Relaxed point defects in BeZnP4 (Pbca)

Each is one defect in a periodic cell, named by the atoms that it adds and removes. Nearby atoms may have rearranged, and its site needn't be the most stable one. Unless it was free, the lattice is the bulk crystal's, which may come from another functional.

One Be vacancy (Be15P64Zn16, charge +2), relaxed in r2SCAN:
95
Lattice="0 6.9779 -7.3241 0 -6.9779 -7.3241 -16.7487 0 0" pbc="T T T"
P -6.51 0.056 -13.759
P -11.437 -0.446 -13.742
P -1.91 -0.074 -13.717
Zn -13.471 0.673 -13.722
Be -16.063 -1.749 -11.897
P -8.851 -1.723 -11.904
P -3.068 -0.448 -11.889
P -10.264 -0.051 -11.933
P -14.875 0.066 -11.907
Zn -5.127 0.654 -11.907
P -16.284 1.749 -11.939
Be -9.046 1.73 -11.903
Zn -13.465 -4.155 -10.085
P -6.506 -3.55 -10.097
P -11.438 -3.033 -10.082
P -0.492 -1.756 -10.06
Be -7.699 -1.729 -10.065
Zn -11.63 -0.639 -10.078
P -1.867 -0.04 -10.08
P -13.684 0.48 -10.109
P -7.881 1.711 -10.069
Be -0.649 1.776 -10.086
Zn -13.555 2.886 -10.11
P -6.498 3.423 -10.093
P -1.835 3.583 -10.071
P -11.459 3.934 -10.107
P -1.906 -3.422 -10.025
P -6.459 0.038 -10.034
P -14.854 -3.579 -8.25
P -10.276 -3.435 -8.27
Be -15.998 -1.754 -8.251
P -14.831 0.063 -8.281
Zn -5.113 2.819 -8.252
P -10.297 3.532 -8.279
P -3.053 3.933 -8.254
P -8.871 5.2 -8.254
P -16.262 -5.256 -8.243
Be -9.054 -5.221 -8.246
Zn -5.136 -4.16 -8.245
P -3.088 -3.041 -8.233
P -8.868 -1.761 -8.233
Zn -3.226 -0.662 -8.223
P -10.263 -0.056 -8.217
P -5.29 0.442 -8.213
P -16.266 1.719 -8.243
Be -9.058 1.757 -8.244
P -14.871 3.42 -8.2
Be -16.009 5.264 -8.221
P -1.872 3.529 -6.457
Be -0.694 -5.287 -6.426
P -7.891 -5.209 -6.412
P -13.689 -3.919 -6.418
P -6.474 -3.539 -6.382
P -1.883 -3.486 -6.436
Zn -11.631 -2.82 -6.409
P -0.434 -1.863 -6.427
Be -7.7 -1.757 -6.409
P -11.45 -0.44 -6.399
P -6.505 0.06 -6.429
Zn -13.528 0.632 -6.374
Be -0.649 1.711 -6.397
P -7.888 1.774 -6.414
P -13.685 3.03 -6.39
P -6.468 3.442 -6.386
Zn -11.632 4.14 -6.407
Be -7.703 5.215 -6.417
P -0.495 5.241 -6.406
P -1.773 -0.131 -6.299
P -14.995 -3.458 -4.739
P -5.304 -3.946 -4.572
P -10.243 -3.43 -4.569
Zn -3.248 -2.85 -4.573
P -8.853 -1.725 -4.582
P -3.067 -0.473 -4.572
P -10.262 -0.05 -4.603
Zn -5.126 0.662 -4.591
Be -9.051 1.736 -4.583
P -16.267 1.788 -4.553
P -5.301 3.047 -4.574
P -14.845 3.452 -4.578
P -10.244 3.553 -4.561
Zn -3.256 4.153 -4.586
P -14.97 0.015 -4.462
Be -7.702 -1.74 -2.752
Zn -11.627 -0.661 -2.755
P -1.883 -0.025 -2.768
P -13.678 0.445 -2.765
P -7.889 1.718 -2.755
P -0.476 -1.664 -2.686
P -6.478 0.041 -2.731
Be -0.698 1.785 -2.735
Zn -3.286 -0.679 -0.898
P -10.249 -0.065 -0.901
P -14.831 0.078 -0.926
P -5.317 0.44 -0.918

One Be vacancy (Be15P64Zn16, charge -2), relaxed in r2SCAN:
95
Lattice="0 6.9779 -7.3241 0 -6.9779 -7.3241 -16.7487 0 0" pbc="T T T"
P -6.501 0.061 -13.759
P -11.449 -0.447 -13.742
P -1.896 -0.037 -13.713
Zn -13.525 0.645 -13.746
Be -16.086 -1.753 -11.907
P -8.859 -1.717 -11.902
P -3.061 -0.445 -11.899
P -10.28 -0.048 -11.929
P -14.885 0.054 -11.882
Zn -5.112 0.667 -11.906
Be -9.051 1.732 -11.906
P -16.233 1.807 -11.905
Zn -13.524 -4.135 -10.059
P -6.506 -3.553 -10.095
P -11.449 -3.045 -10.077
P -0.482 -1.776 -10.07
Be -7.706 -1.732 -10.07
Zn -11.639 -0.662 -10.065
P -1.865 -0.057 -10.092
P -13.688 0.438 -10.078
P -7.895 1.715 -10.076
Be -0.663 1.77 -10.083
Zn -13.557 2.834 -10.134
P -6.499 3.424 -10.093
P -11.459 3.922 -10.082
P -1.899 -3.455 -10.047
P -6.474 0.045 -10.047
P -1.882 3.553 -10.024
P -10.278 -3.442 -8.265
P -14.853 0.04 -8.261
P -10.279 3.533 -8.273
Be -16.108 5.25 -8.28
P -16.253 -5.261 -8.239
Be -9.05 -5.223 -8.244
Zn -5.114 -4.157 -8.25
P -14.866 -3.546 -8.2
P -3.074 -3.05 -8.241
P -8.857 -1.773 -8.237
Be -16.106 -1.735 -8.21
Zn -3.223 -0.669 -8.232
P -10.251 -0.065 -8.213
P -5.298 0.434 -8.236
P -16.265 1.718 -8.241
Be -9.05 1.755 -8.244
Zn -5.12 2.818 -8.231
P -14.881 3.435 -8.225
P -3.083 3.924 -8.222
P -8.857 5.203 -8.243
P -7.894 -5.208 -6.411
Be -0.658 -5.232 -6.4
P -13.676 -3.973 -6.384
P -6.47 -3.54 -6.386
P -1.837 -3.399 -6.448
Zn -11.654 -2.829 -6.408
Be -7.701 -1.76 -6.407
P -11.462 -0.437 -6.412
P -1.871 -0.07 -6.397
P -6.501 0.06 -6.432
Be -0.662 1.721 -6.398
P -7.898 1.766 -6.408
P -13.686 3.052 -6.417
P -6.481 3.438 -6.382
P -1.869 3.545 -6.43
Zn -11.636 4.148 -6.414
Be -7.706 5.22 -6.409
P -0.483 5.264 -6.417
P -0.435 -1.722 -6.343
Zn -13.559 0.656 -6.347
P -5.292 -3.925 -4.574
P -14.882 -3.449 -4.634
P -10.25 -3.425 -4.559
Zn -3.196 -2.828 -4.582
P -8.857 -1.719 -4.578
P -3.049 -0.441 -4.574
P -10.281 -0.052 -4.604
Zn -5.096 0.66 -4.582
Be -9.053 1.726 -4.58
P -16.237 1.759 -4.574
P -5.302 3.049 -4.574
P -14.851 3.464 -4.605
P -10.25 3.549 -4.556
Zn -3.225 4.149 -4.581
P -14.921 -0.003 -4.529
P -0.439 -1.799 -2.819
P -1.832 -0.096 -2.763
P -13.679 0.481 -2.784
P -7.894 1.712 -2.751
Be -0.658 1.743 -2.75
Be -7.701 -1.734 -2.748
Zn -11.654 -0.663 -2.749
P -6.47 0.044 -2.725
P -14.839 0.038 -0.963
Zn -3.222 -0.671 -0.932
P -10.25 -0.067 -0.896
P -5.296 0.436 -0.914

One Be vacancy (Be15P64Zn16, charge +1, atomic moments summing to 0.5 μB), relaxed in r2SCAN:
95
Lattice="0 6.9779 -7.3241 0 -6.9779 -7.3241 -16.7487 0 0" pbc="T T T"
P -6.509 0.055 -13.761
P -11.44 -0.441 -13.739
P -1.911 -0.071 -13.706
Zn -13.485 0.661 -13.73
Be -16.067 -1.75 -11.898
P -8.854 -1.718 -11.904
P -3.07 -0.45 -11.883
P -10.268 -0.046 -11.928
P -14.88 0.057 -11.903
Zn -5.129 0.658 -11.908
P -16.281 1.747 -11.935
Be -9.043 1.73 -11.906
Zn -13.471 -4.154 -10.087
P -6.504 -3.55 -10.098
P -11.44 -3.033 -10.079
P -0.489 -1.763 -10.054
Be -7.704 -1.73 -10.065
Zn -11.626 -0.641 -10.074
P -1.864 -0.046 -10.077
P -13.681 0.478 -10.111
P -7.883 1.711 -10.069
Be -0.651 1.767 -10.08
Zn -13.56 2.885 -10.119
P -6.5 3.426 -10.095
P -1.854 3.563 -10.052
P -11.461 3.934 -10.103
P -1.9 -3.433 -10.021
P -6.462 0.037 -10.043
P -10.28 -3.436 -8.265
P -14.824 0.064 -8.283
P -10.298 3.532 -8.277
P -16.261 -5.257 -8.242
Be -9.053 -5.22 -8.247
Zn -5.135 -4.16 -8.244
P -14.853 -3.577 -8.247
P -3.085 -3.04 -8.232
Be -15.997 -1.752 -8.248
P -8.865 -1.765 -8.235
Zn -3.228 -0.66 -8.22
P -10.258 -0.056 -8.212
P -5.294 0.444 -8.221
P -16.263 1.716 -8.241
Be -9.055 1.76 -8.245
Zn -5.12 2.821 -8.249
P -14.872 3.422 -8.206
P -3.056 3.923 -8.242
P -8.872 5.201 -8.25
Be -16.027 5.259 -8.224
Be -0.692 -5.281 -6.423
P -7.892 -5.208 -6.413
P -13.686 -3.933 -6.414
P -6.475 -3.536 -6.386
P -1.871 -3.471 -6.438
Zn -11.633 -2.819 -6.407
Be -7.705 -1.758 -6.408
P -0.432 -1.832 -6.422
P -11.451 -0.434 -6.401
P -6.506 0.061 -6.432
Zn -13.534 0.637 -6.36
Be -0.644 1.719 -6.394
P -7.89 1.777 -6.412
P -13.681 3.037 -6.396
P -6.468 3.445 -6.389
P -1.868 3.53 -6.439
Zn -11.63 4.148 -6.408
Be -7.708 5.215 -6.413
P -0.49 5.245 -6.406
P -1.794 -0.112 -6.319
P -14.986 -3.47 -4.733
P -5.304 -3.941 -4.575
P -10.245 -3.429 -4.564
Zn -3.241 -2.847 -4.57
P -8.856 -1.719 -4.58
P -3.06 -0.466 -4.571
P -10.269 -0.046 -4.599
Zn -5.122 0.661 -4.591
Be -9.048 1.736 -4.582
P -16.257 1.79 -4.556
P -5.302 3.044 -4.574
P -14.844 3.46 -4.589
P -10.246 3.555 -4.557
Zn -3.25 4.15 -4.581
P -14.962 0.022 -4.494
Zn -11.633 -0.661 -2.755
P -1.874 -0.042 -2.761
P -13.681 0.454 -2.778
P -7.89 1.717 -2.752
Be -7.707 -1.737 -2.749
P -0.47 -1.703 -2.715
P -6.475 0.04 -2.732
Be -0.684 1.773 -2.743
Zn -3.274 -0.682 -0.904
P -10.252 -0.064 -0.898
P -14.833 0.069 -0.946
P -5.313 0.44 -0.917

One Be vacancy (Be15P64Zn16, charge -1, atomic moments summing to 0.6 μB), relaxed in r2SCAN:
95
Lattice="0 6.9779 -7.3241 0 -6.9779 -7.3241 -16.7487 0 0" pbc="T T T"
P -6.501 0.057 -13.76
P -11.441 -0.451 -13.742
P -1.897 -0.051 -13.712
Zn -13.513 0.627 -13.744
Be -16.087 -1.752 -11.903
P -8.856 -1.717 -11.902
P -3.057 -0.45 -11.892
P -14.883 0.047 -11.885
P -10.276 -0.047 -11.929
Zn -5.115 0.659 -11.908
Be -9.045 1.729 -11.905
P -16.238 1.788 -11.916
Zn -13.506 -4.128 -10.07
P -6.503 -3.55 -10.095
P -11.441 -3.039 -10.077
Be -7.705 -1.731 -10.067
Zn -11.632 -0.658 -10.066
P -1.861 -0.054 -10.085
P -13.689 0.44 -10.082
P -7.888 1.71 -10.072
Be -0.654 1.768 -10.087
Zn -13.556 2.84 -10.138
P -6.502 3.424 -10.094
P -11.461 3.925 -10.089
P -1.897 -3.442 -10.031
P -0.476 -1.772 -10.04
P -6.464 0.04 -10.044
P -1.884 3.547 -10.049
P -10.277 -3.441 -8.264
P -14.842 0.05 -8.253
P -10.285 3.531 -8.277
Be -16.082 5.253 -8.301
P -16.257 -5.261 -8.241
Be -9.05 -5.223 -8.245
Zn -5.122 -4.157 -8.244
P -14.858 -3.559 -8.205
P -3.075 -3.046 -8.225
P -8.859 -1.77 -8.237
Be -16.057 -1.745 -8.19
Zn -3.224 -0.666 -8.227
P -10.253 -0.061 -8.212
P -5.297 0.44 -8.226
P -16.267 1.716 -8.24
Be -9.051 1.756 -8.245
Zn -5.121 2.822 -8.24
P -14.882 3.43 -8.233
P -3.072 3.927 -8.241
P -8.863 5.202 -8.245
Be -0.66 -5.258 -6.403
P -7.893 -5.21 -6.413
P -13.66 -3.987 -6.403
P -6.474 -3.538 -6.384
P -1.87 -3.446 -6.424
Zn -11.642 -2.828 -6.408
Be -7.705 -1.759 -6.407
P -11.458 -0.436 -6.409
P -1.859 -0.074 -6.35
P -6.507 0.062 -6.431
Be -0.654 1.726 -6.392
P -7.895 1.774 -6.412
P -13.69 3.062 -6.417
P -6.474 3.444 -6.382
P -1.866 3.545 -6.442
Zn -11.63 4.148 -6.414
Be -7.708 5.219 -6.411
P -0.475 5.258 -6.436
P -0.469 -1.764 -6.315
Zn -13.543 0.666 -6.344
P -14.888 -3.468 -4.678
P -5.303 -3.938 -4.573
P -10.246 -3.429 -4.559
Zn -3.24 -2.831 -4.572
P -8.857 -1.719 -4.578
P -3.083 -0.443 -4.57
P -10.275 -0.048 -4.603
Zn -5.123 0.668 -4.584
Be -9.048 1.731 -4.58
P -16.238 1.772 -4.567
P -5.297 3.051 -4.572
P -14.848 3.473 -4.602
P -10.248 3.551 -4.557
Zn -3.224 4.148 -4.58
P -14.917 0.018 -4.517
P -0.477 -1.752 -2.859
Zn -11.646 -0.662 -2.751
P -1.86 -0.064 -2.774
P -13.67 0.488 -2.781
Be -7.706 -1.735 -2.747
P -6.475 0.043 -2.725
P -7.892 1.717 -2.749
Be -0.663 1.761 -2.75
P -14.84 0.045 -0.97
Zn -3.239 -0.674 -0.924
P -10.251 -0.066 -0.899
P -5.302 0.438 -0.915

One Zn vacancy (Be16P64Zn15, charge -2), loosely relaxed in r2SCAN:
95
Lattice="0 6.9779 -7.3241 0 -6.9779 -7.3241 -16.7487 0 0" pbc="T T T"
P -6.51 0.059 -13.762
P -11.537 -0.319 -13.75
P -1.892 -0.049 -13.708
P -10.288 -0.05 -11.967
P -14.831 0.055 -11.963
Be -16.059 -1.728 -11.899
P -8.863 -1.718 -11.908
P -3.07 -0.449 -11.899
Zn -5.129 0.658 -11.91
P -16.238 1.748 -11.912
Be -9.066 1.724 -11.908
P -6.505 -3.551 -10.096
P -11.458 -3.046 -10.084
P -0.471 -1.77 -10.072
Be -7.718 -1.736 -10.077
Zn -11.635 -0.646 -10.097
P -1.866 -0.062 -10.096
P -13.712 0.418 -10.119
P -7.902 1.721 -10.076
Be -0.641 1.748 -10.092
Zn -13.522 2.8 -10.099
P -6.505 3.427 -10.097
P -1.881 3.527 -10.053
P -11.456 3.932 -10.076
Zn -13.522 -4.18 -10.045
P -1.881 -3.452 -10.04
P -6.485 0.045 -10.05
P -10.29 -3.442 -8.268
P -14.838 0.04 -8.266
P -10.291 3.543 -8.257
P -16.233 -5.295 -8.23
Be -9.066 -5.229 -8.245
Zn -5.126 -4.155 -8.246
P -14.867 -3.548 -8.184
P -3.067 -3.051 -8.236
P -8.866 -1.776 -8.244
Be -16.063 -1.738 -8.239
Zn -3.235 -0.667 -8.248
P -10.251 -0.06 -8.224
P -5.305 0.435 -8.24
P -16.259 1.709 -8.242
Be -9.061 1.764 -8.242
Zn -5.122 2.822 -8.247
P -14.876 3.428 -8.222
P -3.062 3.923 -8.243
P -8.857 5.198 -8.242
Be -16.054 5.277 -8.247
Be -0.642 -5.253 -6.409
P -7.9 -5.206 -6.413
P -13.662 -4.011 -6.421
P -6.475 -3.538 -6.385
P -1.862 -3.437 -6.436
Zn -11.69 -2.818 -6.414
Be -7.716 -1.76 -6.41
P -0.479 -1.721 -6.411
P -11.447 -0.431 -6.418
P -1.898 -0.049 -6.383
P -6.506 0.058 -6.434
Zn -13.509 0.675 -6.41
Be -0.659 1.729 -6.408
P -7.893 1.771 -6.413
P -13.674 3.056 -6.416
P -6.469 3.44 -6.385
P -1.866 3.546 -6.433
Zn -11.661 4.282 -6.416
Be -7.712 5.211 -6.41
P -0.475 5.255 -6.411
P -5.298 -3.934 -4.574
P -14.835 -3.53 -4.644
P -10.263 -3.426 -4.562
Zn -3.227 -2.834 -4.584
Be -16.064 -1.764 -4.585
P -8.867 -1.719 -4.579
P -3.069 -0.447 -4.57
P -10.282 -0.043 -4.602
P -14.868 0.055 -4.561
Zn -5.129 0.657 -4.577
Be -9.062 1.74 -4.587
P -16.258 1.768 -4.577
P -5.297 3.042 -4.572
P -14.846 3.447 -4.601
P -10.264 3.56 -4.573
Zn -3.226 4.143 -4.573
P -1.863 -0.061 -2.769
P -7.902 1.721 -2.751
P -0.47 -1.77 -2.748
Be -7.717 -1.738 -2.746
Zn -11.634 -0.647 -2.723
P -6.485 0.044 -2.722
P -13.712 0.416 -2.714
Be -0.637 1.747 -2.725
Zn -3.233 -0.669 -0.918
P -10.252 -0.07 -0.862
P -14.789 0.039 -0.854
P -5.303 0.437 -0.914

One Zn vacancy (Be16P64Zn15, charge -1, atomic moments summing to 0.6 μB), loosely relaxed in r2SCAN:
95
Lattice="0 6.9779 -7.3241 0 -6.9779 -7.3241 -16.7487 0 0" pbc="T T T"
P -11.54 -0.297 -13.75
P -6.505 0.055 -13.761
P -1.893 -0.052 -13.707
P -10.283 -0.053 -11.969
Be -16.044 -1.73 -11.908
P -8.862 -1.721 -11.91
P -3.067 -0.448 -11.896
P -14.829 0.075 -11.944
Zn -5.13 0.657 -11.905
P -16.264 1.747 -11.907
Be -9.057 1.716 -11.905
Zn -13.502 -4.179 -10.067
P -6.508 -3.554 -10.098
P -11.451 -3.046 -10.088
P -0.464 -1.77 -10.076
Be -7.717 -1.738 -10.079
Zn -11.628 -0.648 -10.101
P -1.863 -0.064 -10.093
P -13.707 0.417 -10.107
P -7.902 1.716 -10.071
Be -0.654 1.752 -10.078
Zn -13.502 2.795 -10.075
P -6.507 3.424 -10.094
P -11.453 3.932 -10.073
P -1.881 -3.446 -10.046
P -6.485 0.041 -10.046
P -1.878 3.534 -10.045
Zn -5.126 -4.155 -8.251
P -10.28 -3.452 -8.278
P -14.845 0.049 -8.256
P -10.291 3.546 -8.251
P -16.259 -5.289 -8.238
Be -9.057 -5.236 -8.249
P -14.889 -3.566 -8.227
P -3.065 -3.05 -8.239
P -8.864 -1.78 -8.243
Be -16.065 -1.727 -8.236
Zn -3.242 -0.669 -8.249
P -10.258 -0.074 -8.223
P -5.304 0.437 -8.238
P -16.261 1.716 -8.236
Be -9.068 1.76 -8.236
Zn -5.123 2.822 -8.246
P -14.873 3.427 -8.219
P -3.062 3.93 -8.24
P -8.856 5.199 -8.24
Be -16.034 5.278 -8.236
P -7.893 -5.209 -6.414
Be -0.658 -5.25 -6.41
P -13.715 -3.926 -6.419
P -6.472 -3.539 -6.386
P -1.87 -3.436 -6.433
Zn -11.644 -2.858 -6.411
Be -7.712 -1.764 -6.41
P -0.483 -1.726 -6.41
P -11.453 -0.454 -6.417
P -1.898 -0.05 -6.385
P -6.507 0.056 -6.436
Zn -13.496 0.678 -6.409
Be -0.668 1.731 -6.409
P -7.894 1.768 -6.413
P -13.671 3.058 -6.415
P -6.47 3.437 -6.385
P -1.863 3.551 -6.434
Zn -11.665 4.294 -6.416
Be -7.707 5.21 -6.41
P -0.469 5.259 -6.412
P -5.302 -3.937 -4.571
P -14.857 -3.553 -4.6
Zn -3.236 -2.834 -4.577
Be -16.062 -1.752 -4.587
P -8.864 -1.725 -4.579
P -3.066 -0.45 -4.572
P -10.286 -0.057 -4.602
P -14.87 0.062 -4.567
Zn -5.128 0.656 -4.582
Be -9.069 1.735 -4.593
P -16.259 1.767 -4.584
P -5.299 3.039 -4.573
P -14.847 3.443 -4.604
P -10.265 3.561 -4.582
Zn -3.234 4.146 -4.578
P -10.251 -3.438 -4.55
P -1.862 -0.064 -2.773
P -7.901 1.716 -2.757
P -0.46 -1.767 -2.743
Be -7.714 -1.739 -2.744
Zn -11.626 -0.649 -2.72
P -6.483 0.041 -2.727
P -13.701 0.421 -2.727
Be -0.654 1.75 -2.74
Zn -3.24 -0.666 -0.918
P -10.248 -0.07 -0.862
P -14.787 0.068 -0.876
P -5.305 0.438 -0.917

One Zn vacancy (Be16P64Zn15, charge +1, atomic moments summing to 1.6 μB), loosely relaxed in r2SCAN:
95
Lattice="0 6.9779 -7.3241 0 -6.9779 -7.3241 -16.7487 0 0" pbc="T T T"
P -11.537 -0.373 -13.75
P -6.501 0.058 -13.76
P -1.905 -0.06 -13.707
P -10.298 -0.034 -11.967
Be -16.082 -1.794 -11.918
P -8.871 -1.71 -11.922
P -3.075 -0.454 -11.897
Zn -5.133 0.663 -11.903
Be -9.052 1.725 -11.912
P -16.246 1.758 -11.925
P -14.935 0.035 -11.793
Zn -13.472 -4.152 -10.077
P -6.516 -3.546 -10.1
P -11.431 -3.042 -10.085
P -0.478 -1.77 -10.062
Be -7.721 -1.727 -10.081
Zn -11.596 -0.66 -10.09
P -1.87 -0.065 -10.097
P -6.486 0.044 -10.052
P -13.655 0.451 -10.081
P -7.902 1.717 -10.075
Be -0.685 1.746 -10.066
Zn -13.471 2.826 -10.061
P -6.516 3.43 -10.096
P -1.893 3.534 -10.053
P -11.431 3.937 -10.079
P -1.895 -3.449 -10.037
Zn -5.137 -4.151 -8.25
P -10.263 -3.445 -8.276
P -14.847 0.047 -8.269
P -16.257 1.711 -8.25
Zn -5.138 2.822 -8.251
P -10.278 3.542 -8.258
P -16.241 -5.268 -8.219
Be -9.052 -5.229 -8.242
P -14.855 -3.558 -8.227
P -3.078 -3.042 -8.234
P -8.853 -1.77 -8.243
Be -16.063 -1.73 -8.235
Zn -3.256 -0.662 -8.243
P -10.245 -0.064 -8.224
P -5.311 0.442 -8.241
Be -9.055 1.762 -8.237
P -14.865 3.414 -8.214
P -3.071 3.917 -8.241
Be -16.076 5.214 -8.228
P -8.866 5.214 -8.231
Be -0.695 -5.252 -6.412
P -7.885 -5.21 -6.414
P -13.68 -3.829 -6.416
P -6.471 -3.536 -6.382
P -1.878 -3.43 -6.435
Zn -11.595 -2.828 -6.411
Be -7.7 -1.758 -6.412
P -0.481 -1.73 -6.409
P -11.435 -0.444 -6.418
P -1.892 -0.053 -6.384
P -6.501 0.058 -6.435
Zn -13.473 0.668 -6.408
Be -0.67 1.723 -6.409
P -7.889 1.768 -6.414
P -13.664 3.04 -6.417
P -6.475 3.441 -6.388
P -1.88 3.533 -6.436
Zn -11.638 4.205 -6.415
Be -7.703 5.221 -6.412
P -0.494 5.242 -6.411
P -5.305 -3.933 -4.568
P -14.827 -3.549 -4.594
P -10.234 -3.43 -4.555
Zn -3.258 -2.818 -4.584
Be -16.059 -1.755 -4.587
P -8.852 -1.717 -4.582
P -3.065 -0.438 -4.573
P -10.271 -0.049 -4.605
P -14.87 0.057 -4.553
Zn -5.132 0.664 -4.583
Be -9.053 1.736 -4.592
P -16.255 1.756 -4.569
P -5.313 3.046 -4.573
P -14.838 3.426 -4.61
P -10.251 3.555 -4.575
Zn -3.254 4.141 -4.578
P -0.472 -1.773 -2.757
P -1.867 -0.068 -2.767
P -7.901 1.716 -2.752
Be -7.716 -1.729 -2.743
Zn -11.595 -0.659 -2.733
P -6.483 0.044 -2.728
P -13.652 0.452 -2.749
Be -0.681 1.746 -2.748
P -14.885 0.027 -1.01
Zn -3.261 -0.675 -0.92
P -10.263 -0.053 -0.866
P -5.309 0.444 -0.921

One P vacancy (Be16P63Zn16, charge +1), loosely relaxed in r2SCAN:
95
Lattice="0 6.9779 -7.3241 0 -6.9779 -7.3241 -16.7487 0 0" pbc="T T T"
P -6.498 0.061 -13.757
P -11.383 -0.424 -13.738
P -1.937 -0.063 -13.708
Zn -13.563 0.188 -13.732
P -16.212 1.82 -12.015
Be -16.118 -1.782 -11.9
P -8.859 -1.724 -11.891
P -3.065 -0.457 -11.875
P -14.923 0.031 -11.872
P -10.259 -0.041 -11.906
Zn -5.118 0.668 -11.899
Be -9.022 1.723 -11.898
Zn -13.525 2.827 -10.217
P -6.503 -3.544 -10.089
P -11.465 -3.026 -10.073
P -0.463 -1.808 -10.051
Be -7.7 -1.729 -10.067
Zn -11.631 -0.645 -10.065
P -1.822 -0.059 -10.103
P -13.699 0.449 -10.107
P -7.888 1.722 -10.069
Be -0.634 1.782 -10.108
P -6.503 3.435 -10.098
P -1.903 3.524 -10.076
P -11.465 3.953 -10.081
P -1.904 -3.452 -10.032
P -6.476 0.049 -10.047
Zn -13.528 -4.146 -9.938
P -10.267 -3.46 -8.307
Zn -3.24 -0.635 -8.256
P -14.855 0.055 -8.282
P -16.269 1.732 -8.259
P -14.883 3.438 -8.256
P -10.295 3.537 -8.267
P -3.066 3.913 -8.256
Be -16.114 5.225 -8.258
Be -9.025 -5.229 -8.247
Zn -5.126 -4.152 -8.242
P -3.084 -3.022 -8.238
Be -16.067 -1.759 -8.193
P -8.861 -1.766 -8.237
P -10.252 -0.05 -8.218
P -5.308 0.448 -8.239
Be -9.046 1.765 -8.245
Zn -5.131 2.826 -8.248
P -8.86 5.2 -8.247
P -16.226 -5.2 -8.129
P -14.857 -3.56 -7.739
Be -0.766 -5.26 -6.404
P -7.886 -5.202 -6.41
P -6.473 -3.53 -6.386
P -1.892 -3.395 -6.435
Zn -11.364 -2.744 -6.401
Be -7.701 -1.752 -6.406
P -0.52 -1.664 -6.414
P -11.462 -0.402 -6.411
P -1.931 -0.006 -6.381
P -6.501 0.068 -6.43
Zn -13.534 0.681 -6.41
Be -0.671 1.746 -6.411
P -7.892 1.782 -6.411
P -13.685 3.061 -6.418
P -6.471 3.451 -6.385
P -1.881 3.549 -6.44
Zn -11.621 4.155 -6.405
Be -7.707 5.219 -6.406
P -0.502 5.258 -6.417
P -14.818 -3.553 -5.123
P -5.302 -3.925 -4.576
Zn -3.26 -2.79 -4.583
Be -16.061 -1.794 -4.644
P -8.857 -1.708 -4.574
P -10.279 -0.032 -4.596
Zn -5.129 0.68 -4.57
Be -9.043 1.74 -4.577
P -16.271 1.78 -4.563
P -5.308 3.055 -4.569
P -14.858 3.452 -4.577
P -10.264 3.552 -4.552
Zn -3.243 4.142 -4.574
P -10.229 -3.442 -4.508
P -3.063 -0.405 -4.547
P -14.882 0.066 -4.546
P -0.458 -1.809 -2.784
P -1.822 -0.07 -2.758
P -7.888 1.721 -2.75
Be -7.698 -1.728 -2.744
Zn -11.633 -0.643 -2.743
P -6.474 0.048 -2.72
P -13.701 0.454 -2.727
Be -0.642 1.783 -2.711
P -14.901 0.026 -0.955
Zn -3.247 -0.688 -0.936
P -10.23 -0.058 -0.913
P -5.296 0.441 -0.915

One P vacancy (Be16P63Zn16, charge -1), relaxed in r2SCAN:
95
Lattice="0 6.9779 -7.3241 0 -6.9779 -7.3241 -16.7487 0 0" pbc="T T T"
P -6.509 0.06 -13.755
P -11.423 -0.42 -13.738
P -1.881 -0.017 -13.717
Zn -13.591 0.369 -13.739
Be -16.088 -1.745 -11.898
P -8.858 -1.726 -11.897
P -3.061 -0.431 -11.91
P -10.271 -0.051 -11.913
P -14.907 0.089 -11.852
Zn -5.123 0.658 -11.905
Be -9.05 1.723 -11.895
P -16.169 1.883 -11.937
Zn -13.592 -4.107 -10.055
P -6.506 -3.557 -10.092
P -11.486 -3.058 -10.104
P -0.476 -1.759 -10.066
Be -7.722 -1.746 -10.056
Zn -11.657 -0.677 -10.071
P -1.857 -0.038 -10.112
P -13.675 0.475 -10.068
P -7.898 1.711 -10.064
Be -0.624 1.781 -10.123
Zn -13.584 2.874 -10.079
P -6.504 3.422 -10.09
P -1.887 3.54 -10.062
P -1.889 -3.434 -10.046
P -6.482 0.034 -10.039
P -11.477 3.919 -10.034
P -10.338 -3.478 -8.286
Be -16.019 -1.783 -8.269
P -14.859 0.051 -8.278
P -16.27 1.732 -8.257
P -10.278 3.533 -8.251
Be -16.089 5.252 -8.262
P -16.21 -5.173 -8.24
Be -9.057 -5.227 -8.245
Zn -5.111 -4.157 -8.241
P -14.762 -3.528 -8.163
P -3.059 -3.036 -8.234
P -8.901 -1.806 -8.224
Zn -3.216 -0.651 -8.249
P -10.277 -0.083 -8.21
P -5.305 0.43 -8.228
Be -9.062 1.743 -8.233
Zn -5.114 2.818 -8.238
P -14.887 3.446 -8.226
P -3.061 3.936 -8.246
P -8.852 5.196 -8.234
P -7.903 -5.207 -6.409
Be -0.606 -5.224 -6.416
P -6.478 -3.541 -6.383
P -1.838 -3.42 -6.438
Zn -11.616 -2.829 -6.382
Be -7.726 -1.776 -6.403
P -0.434 -1.722 -6.413
P -11.496 -0.442 -6.408
P -1.87 -0.052 -6.389
P -6.515 0.049 -6.429
Zn -13.552 0.692 -6.412
Be -0.66 1.739 -6.413
P -7.9 1.763 -6.407
P -13.709 3.066 -6.418
P -6.476 3.434 -6.38
P -1.868 3.558 -6.437
Zn -11.648 4.149 -6.402
Be -7.702 5.217 -6.403
P -0.482 5.273 -6.417
P -14.667 -3.494 -4.682
P -5.301 -3.933 -4.572
Zn -3.224 -2.824 -4.596
Be -15.997 -1.815 -4.568
P -8.892 -1.743 -4.579
P -3.058 -0.439 -4.584
P -10.303 -0.063 -4.6
P -14.886 0.07 -4.553
Zn -5.117 0.658 -4.586
Be -9.062 1.719 -4.582
P -16.267 1.792 -4.573
P -5.299 3.047 -4.571
P -14.854 3.467 -4.599
P -10.256 3.547 -4.555
Zn -3.228 4.163 -4.579
P -10.291 -3.459 -4.512
P -0.473 -1.766 -2.772
P -1.861 -0.049 -2.776
P -13.677 0.475 -2.767
Be -7.715 -1.743 -2.747
Zn -11.657 -0.678 -2.737
P -6.479 0.039 -2.726
P -7.899 1.712 -2.749
Be -0.644 1.772 -2.723
P -14.889 0.068 -0.982
Zn -3.222 -0.655 -0.925
P -10.239 -0.071 -0.902
P -5.306 0.433 -0.91
